Relaxed structures: KCuH2

One point defect at a time was put into KCuH2: H vacancy (site 1 of 2); K vacancy; Cu vacancy. The perfect cell has 32 atoms. Its lattice was held, and the atoms relaxed.

KCuH2 (C2/m), relaxed in r2SCAN:
{"group": "C2/m", "cell": {"a": 11.118, "b": 4.625, "c": 5.664, "beta": 120.42}, "sites": [["Cu", "4g", 0, 0.2502, 0], ["H", "4i", 0.0028, 0.5, 0.7827], ["H", "4i", 0.1305, 0, 0.133], ["K", "4i", 0.1776, 0, 0.6786]]}

KCuH2 (C2/m), relaxed in r2SCAN+D3(BJ)-ATM:
{"group": "C2/m", "cell": {"a": 10.998, "b": 4.606, "c": 5.596, "beta": 120.44}, "sites": [["Cu", "4g", 0, 0.2502, 0], ["H", "4i", 0.0018, 0.5, 0.7787], ["H", "4i", 0.132, 0, 0.1338], ["K", "4i", 0.1772, 0, 0.6779]]}

A neutral H vacancy (site 1 of 2) in KCuH2 (C2/m), 32-atom cell, spin-polarized, relaxed in r2SCAN:
31
Lattice="-2.8016 -4.6252 4.9222 2.8016 -4.6252 -4.9222 8.3156 4.6252 4.7719" pbc="T T T"
K 2.877 -4.625 -1.607
H 0.647 -6.922 -1.075
H 0.647 -2.328 -1.075
H 4.488 -2.312 -0.707
Cu 5.563 -3.47 -0.07
Cu 5.566 -1.155 -0.073
Cu 0.017 -5.783 0.01
Cu 0.017 -3.468 0.01
H 1.087 -4.625 0.644
H 6.642 -2.313 0.564
H 4.914 -4.625 0.993
H 4.937 0 1.004
K 2.68 -6.928 1.531
K 2.68 -2.323 1.531
K 8.256 0 1.467
K 5.614 -2.274 3.229
K 5.614 2.274 3.229
K 0.076 -4.625 3.315
H 3.395 -4.625 3.775
H 3.413 0 3.788
H 7.259 0 4.143
H 7.261 -4.625 4.151
H 1.686 -2.313 4.216
Cu 8.249 -3.452 4.732
Cu 8.249 3.452 4.732
Cu 2.765 -3.47 4.849
Cu 2.762 -1.155 4.852
H 3.84 -2.312 5.486
H 7.66 -2.294 5.841
H 7.66 2.294 5.841
K 5.456 0 6.386

A neutral H vacancy (site 1 of 2) in KCuH2 (C2/m), 32-atom cell, spin-polarized, relaxed in PBEsol:
31
Lattice="-2.7717 -4.6172 4.8744 2.7717 -4.6172 -4.8744 8.2832 4.6172 4.7577" pbc="T T T"
K 2.865 -4.617 -1.591
H 0.652 -6.912 -1.07
H 0.652 -2.323 -1.07
H 4.462 -2.308 -0.689
Cu 5.531 -3.464 -0.054
Cu 5.534 -1.153 -0.056
Cu 0.02 -5.773 0.011
Cu 0.02 -3.461 0.011
H 1.083 -4.617 0.644
H 6.604 -2.309 0.578
H 4.88 -4.617 1.004
H 4.907 0 1.019
K 2.663 -6.914 1.521
K 2.663 -2.321 1.521
K 8.207 0 1.474
K 5.595 -2.266 3.221
K 5.595 2.266 3.221
K 0.086 -4.617 3.299
H 3.393 -4.617 3.748
H 3.414 0 3.762
H 7.235 -4.617 4.14
H 7.236 0 4.132
H 1.69 -2.309 4.186
Cu 8.214 -3.443 4.716
Cu 8.214 3.443 4.716
Cu 2.762 -3.464 4.818
Cu 2.76 -1.153 4.82
H 3.833 -2.308 5.453
H 7.628 -2.291 5.826
H 7.628 2.291 5.826
K 5.438 0 6.346

A neutral H vacancy (site 1 of 2) in KCuH2 (C2/m), 32-atom cell, spin-polarized, relaxed in r2SCAN+D3(BJ)-ATM:
31
Lattice="-2.7707 -4.6065 4.8623 2.7707 -4.6065 -4.8623 8.2263 4.6065 4.7153" pbc="T T T"
K 2.846 -4.606 -1.597
H 0.632 -6.894 -1.087
H 0.632 -2.319 -1.087
H 4.42 -2.304 -0.693
Cu 5.504 -3.456 -0.068
Cu 5.505 -1.15 -0.073
Cu 0.019 -5.76 0.01
Cu 0.019 -3.453 0.01
H 1.095 -4.606 0.635
H 6.59 -2.303 0.552
H 4.876 -4.606 1.01
H 4.894 0 1.018
K 2.651 -6.901 1.52
K 2.651 -2.312 1.52
K 8.167 0 1.455
K 5.556 -2.267 3.183
K 5.556 2.267 3.183
K 0.071 -4.606 3.273
H 3.345 -4.606 3.702
H 3.365 0 3.716
H 7.164 -4.606 4.101
H 7.164 0 4.097
H 1.649 -2.303 4.17
Cu 8.162 -3.439 4.677
Cu 8.162 3.439 4.677
Cu 2.735 -3.456 4.79
Cu 2.733 -1.15 4.794
H 3.819 -2.304 5.414
H 7.59 -2.286 5.798
H 7.59 2.286 5.798
K 5.399 0 6.313

A neutral K vacancy in KCuH2 (C2/m), 32-atom cell, relaxed in r2SCAN:
31
Lattice="-2.8016 -4.6252 4.9222 2.8016 -4.6252 -4.9222 8.3156 4.6252 4.7719" pbc="T T T"
H 4.525 -2.257 -0.672
Cu 5.563 -3.459 -0.071
Cu 5.63 -1.164 -0.032
H 1.083 0 0.489
H 6.691 -2.326 0.579
H 0.977 -4.625 0.679
H 5.003 -4.625 1.002
H 5.009 0 1.007
K 2.564 -6.941 1.471
K 2.564 -2.309 1.471
K 8.738 0 1.749
K 5.609 -2.312 3.222
K 5.609 2.312 3.222
K 0.129 -4.625 3.334
H 8.83 -2.265 3.68
H 8.83 2.265 3.68
H 3.42 -4.625 3.834
H 3.41 0 3.831
H 7.183 -4.625 4.067
H 7.136 0 4.153
H 1.723 -2.368 4.25
Cu 8.298 -3.481 4.666
Cu 8.298 3.481 4.666
Cu 8.219 -1.145 4.807
Cu 8.219 1.145 4.807
Cu 2.829 -3.461 4.89
Cu 2.761 -1.166 4.852
H 3.889 -2.299 5.502
H 7.646 -2.36 5.769
H 7.646 2.36 5.769
K 5.402 0 6.366

A neutral K vacancy in KCuH2 (C2/m), 32-atom cell, relaxed in PBEsol:
31
Lattice="-2.7717 -4.6172 4.8744 2.7717 -4.6172 -4.8744 8.2832 4.6172 4.7577" pbc="T T T"
H 4.499 -2.261 -0.654
Cu 5.54 -3.454 -0.048
Cu 5.594 -1.161 -0.017
H 1.078 0 0.486
H 6.655 -2.32 0.597
H 0.973 -4.617 0.676
H 4.978 -4.617 1.019
H 4.974 0 1.02
K 2.546 -6.932 1.462
K 2.546 -2.303 1.462
K 8.686 0 1.756
K 5.595 -2.308 3.217
K 5.595 2.308 3.217
K 0.143 -4.617 3.308
H 8.797 -2.255 3.666
H 8.797 2.255 3.666
H 3.417 -4.617 3.806
H 3.412 0 3.806
H 7.154 -4.617 4.053
H 7.106 0 4.141
H 1.728 -2.356 4.22
Cu 8.264 -3.474 4.649
Cu 8.264 3.474 4.649
Cu 2.768 -1.163 4.827
Cu 8.186 -1.143 4.792
Cu 8.186 1.143 4.792
Cu 2.823 -3.456 4.858
H 3.883 -2.297 5.472
H 7.615 -2.362 5.754
H 7.615 2.362 5.754
K 5.388 0 6.329

A neutral K vacancy in KCuH2 (C2/m), 32-atom cell, relaxed in r2SCAN+D3(BJ)-ATM:
31
Lattice="-2.7707 -4.6065 4.8623 2.7707 -4.6065 -4.8623 8.2263 4.6065 4.7153" pbc="T T T"
H 4.468 -2.247 -0.668
Cu 5.504 -3.445 -0.069
Cu 5.575 -1.159 -0.028
H 1.075 0 0.503
H 6.636 -2.315 0.583
H 0.985 -4.606 0.665
H 4.953 -4.606 1.01
H 4.954 0 1.014
K 2.544 -6.914 1.458
K 2.544 -2.299 1.458
K 8.609 0 1.71
K 5.545 -2.304 3.18
K 5.545 2.304 3.18
K 0.123 -4.606 3.291
H 8.736 -2.264 3.619
H 8.736 2.264 3.619
H 3.396 -4.606 3.775
H 3.391 0 3.776
H 7.086 -4.606 4.02
H 7.05 0 4.086
H 1.697 -2.36 4.195
Cu 8.203 -3.467 4.618
Cu 8.203 3.467 4.618
Cu 8.134 -1.14 4.742
Cu 8.134 1.14 4.742
Cu 2.805 -3.447 4.834
Cu 2.733 -1.161 4.794
H 3.865 -2.291 5.445
H 7.55 -2.342 5.712
H 7.55 2.342 5.712
K 5.351 0 6.293

A neutral Cu vacancy in KCuH2 (C2/m), 32-atom cell, spin-polarized, relaxed in r2SCAN:
31
Lattice="-2.8016 -4.6252 4.9222 2.8016 -4.6252 -4.9222 8.3156 4.6252 4.7719" pbc="T T T"
K 2.848 -4.628 -1.63
H 0.614 -2.379 -1.04
H 4.324 -2.492 -0.792
Cu 5.559 -3.244 -0.075
Cu 0 -8.173 0
Cu 0 -5.838 0
Cu 0 -3.548 0
Cu 0 -1.213 0
H 1.083 -4.694 0.647
H 6.793 -2.492 0.642
H 1.101 -0.07 0.615
H 4.954 -4.49 0.951
H -0.594 -7.005 1.051
H 4.912 0.374 1.051
K 7.919 -0.184 1.278
K 2.717 -2.384 1.532
K 2.693 -7.01 1.565
K 5.622 -2.384 3.207
K 5.599 2.241 3.239
K 0.397 -4.809 3.494
H 3.404 -4.252 3.721
H 8.91 -2.38 3.721
H 3.361 0.135 3.821
H 7.233 -0.069 4.125
H 7.215 -4.695 4.157
H 1.653 -2.162 4.21
Cu 2.757 -3.317 4.847
Cu 2.757 -1.016 4.847
H 3.861 -2.162 5.484
H 7.702 2.246 5.811
K 5.467 -0.003 6.402

A neutral Cu vacancy in KCuH2 (C2/m), 32-atom cell, spin-polarized, relaxed in PBEsol:
31
Lattice="-2.7717 -4.6172 4.8744 2.7717 -4.6172 -4.8744 8.2832 4.6172 4.7577" pbc="T T T"
K 2.833 -4.607 -1.608
H 0.613 -2.382 -1.041
H 4.296 -2.472 -0.776
Cu 5.527 -3.226 -0.058
Cu 0 -8.164 0
Cu 0 -5.836 0
Cu 0 -3.546 0
Cu 0 -1.218 0
H 1.08 -4.692 0.641
H 1.098 -0.075 0.608
H 6.759 -2.472 0.66
H 4.924 -4.461 0.959
H -0.59 -6.999 1.054
H 4.894 0.361 1.051
K 7.878 -0.188 1.292
K 2.674 -7.009 1.545
K 2.689 -2.393 1.525
K 5.609 -2.391 3.212
K 5.595 2.224 3.232
K 0.406 -4.806 3.465
H 3.39 -4.257 3.707
H 8.873 -2.382 3.703
H 3.36 0.156 3.798
H 7.185 -4.693 4.149
H 7.204 -0.075 4.117
H 1.659 -2.15 4.181
Cu 2.756 -3.298 4.816
Cu 2.756 -1.002 4.816
H 3.853 -2.15 5.451
H 7.67 2.236 5.798
K 5.45 0.01 6.365

A neutral Cu vacancy in KCuH2 (C2/m), 32-atom cell, spin-polarized, relaxed in r2SCAN+D3(BJ)-ATM:
31
Lattice="-2.7707 -4.6065 4.8623 2.7707 -4.6065 -4.8623 8.2263 4.6065 4.7153" pbc="T T T"
K 2.813 -4.617 -1.615
H 0.608 -2.356 -1.048
H 4.268 -2.489 -0.788
Cu 5.498 -3.244 -0.073
Cu 0 -8.126 0
Cu 0 -5.802 0
Cu 0 -3.519 0
Cu 0 -1.195 0
H 1.086 -4.662 0.642
H 6.729 -2.489 0.641
H 1.104 -0.056 0.609
H 4.893 -4.491 0.951
H 4.853 0.34 1.05
H -0.592 -6.962 1.057
K 7.853 -0.185 1.28
K 2.694 -2.356 1.509
K 2.666 -6.963 1.553
K 5.56 -2.356 3.162
K 5.533 2.251 3.206
K 0.373 -4.791 3.436
H 3.373 -4.267 3.665
H 8.819 -2.356 3.659
H 3.333 0.115 3.764
H 7.122 -4.662 4.106
H 1.626 -2.175 4.149
H 7.14 -0.056 4.074
Cu 2.728 -3.331 4.789
Cu 2.728 -1.033 4.789
H 3.83 -2.175 5.428
H 7.618 2.251 5.763
K 5.414 -0.01 6.331
